Relaxed crystal structures

Tc3N2 (R-3m), relaxed in r2SCAN:
{"group": "R-3m", "cell": {"a": 2.812, "c": 22.999}, "sites": [["Tc", "3a", 0, 0, 0], ["Tc", "6c", 0, 0, 0.1211], ["N", "6c", 0, 0, 0.2715]]}

MnTcN (P63mc), relaxed in r2SCAN:
{"group": "P6_3mc", "cell": {"a": 2.801, "c": 9.695}, "sites": [["Tc", "2b", "1/3", "2/3", 0.097], ["Mn", "2b", "1/3", "2/3", 0.3762], ["N", "2b", "1/3", "2/3", 0.7306]]}

OsTc3N2 (P63/mmc), relaxed in r2SCAN:
{"group": "P6_3/mmc", "cell": {"a": 2.778, "c": 19.874}, "sites": [["Tc", "2a", 0, 0, 0], ["Tc", "4e", 0, 0, 0.1414], ["Os", "2c", "1/3", "2/3", 0.25], ["N", "4f", "1/3", "2/3", 0.0734]]}

OsTc3N2 (P-6m2), relaxed in r2SCAN:
{"group": "P-6m2", "cell": {"a": 2.789, "c": 9.933}, "sites": [["Tc", "1a", 0, 0, 0], ["Tc", "2g", 0, 0, 0.2817], ["Os", "1d", "1/3", "2/3", 0.5], ["N", "2h", "1/3", "2/3", 0.1483]]}

OsTc3N2 (P3m1), relaxed in r2SCAN:
{"group": "P3m1", "cell": {"a": 2.801, "c": 9.854}, "sites": [["Tc", "1b", "1/3", "2/3", 0.1075], ["Os", "1b", "1/3", "2/3", 0.3949], ["Tc", "1c", "2/3", "1/3", 0.6116], ["Tc", "1c", "2/3", "1/3", 0.8938], ["N", "1c", "2/3", "1/3", 0.2457], ["N", "1b", "1/3", "2/3", 0.7501]]}

Os2N (P63/mmc), relaxed in r2SCAN:
{"group": "P6_3/mmc", "cell": {"a": 2.752, "c": 10.339}, "sites": [["Os", "4f", "1/3", "2/3", 0.106], ["N", "2d", "1/3", "2/3", 0.75]]}

OsTc5N3 (R3m), relaxed in r2SCAN:
{"group": "R3m", "cell": {"a": 2.793, "c": 44.324}, "sites": [["Tc", "3a", 0, 0, 0], ["Tc", "3a", 0, 0, 0.0633], ["Tc", "3a", 0, 0, 0.1604], ["Tc", "3a", 0, 0, 0.2231], ["Tc", "3a", 0, 0, 0.937], ["Os", "3a", 0, 0, 0.7785], ["N", "3a", 0, 0, 0.6999], ["N", "3a", 0, 0, 0.8576], ["N", "3a", 0, 0, 0.3013]]}

Tc2OsN (P-6m2), relaxed in r2SCAN:
{"group": "P-6m2", "cell": {"a": 2.778, "c": 7.079}, "sites": [["Tc", "2g", 0, 0, 0.1967], ["Os", "1d", "1/3", "2/3", 0.5], ["N", "1c", "1/3", "2/3", 0]]}

OsTc7N4 (P63/mmc), relaxed in r2SCAN:
{"group": "P6_3/mmc", "cell": {"a": 2.801, "c": 39.22}, "sites": [["Tc", "2a", 0, 0, 0], ["Tc", "4e", 0, 0, 0.0712], ["Tc", "4f", "1/3", "2/3", 0.1245], ["Tc", "4f", "1/3", "2/3", 0.1952], ["Os", "2b", 0, 0, 0.25], ["N", "4f", "1/3", "2/3", 0.0365], ["N", "4e", 0, 0, 0.1609]]}

OsTc7N4 (P-3m1), relaxed in r2SCAN:
{"group": "P-3m1", "cell": {"a": 2.797, "c": 19.685}, "sites": [["Tc", "1a", 0, 0, 0], ["Tc", "2c", 0, 0, 0.142], ["Tc", "2d", "1/3", "2/3", 0.2478], ["Tc", "2d", "1/3", "2/3", 0.389], ["Os", "1b", 0, 0, 0.5], ["N", "2d", "1/3", "2/3", 0.073], ["N", "2c", 0, 0, 0.3219]]}

OsTc7N4 (R3m), relaxed in r2SCAN:
{"group": "R3m", "cell": {"a": 2.798, "c": 58.924}, "sites": [["Tc", "3a", 0, 0, 0], ["Tc", "3a", 0, 0, 0.0474], ["Tc", "3a", 0, 0, 0.4162], ["Tc", "3a", 0, 0, 0.4634], ["Tc", "3a", 0, 0, 0.5363], ["Tc", "3a", 0, 0, 0.5834], ["Tc", "3a", 0, 0, 0.2852], ["Os", "3a", 0, 0, 0.1665], ["N", "3a", 0, 0, 0.3578], ["N", "3a", 0, 0, 0.1073], ["N", "3a", 0, 0, 0.2257], ["N", "3a", 0, 0, 0.6422]]}
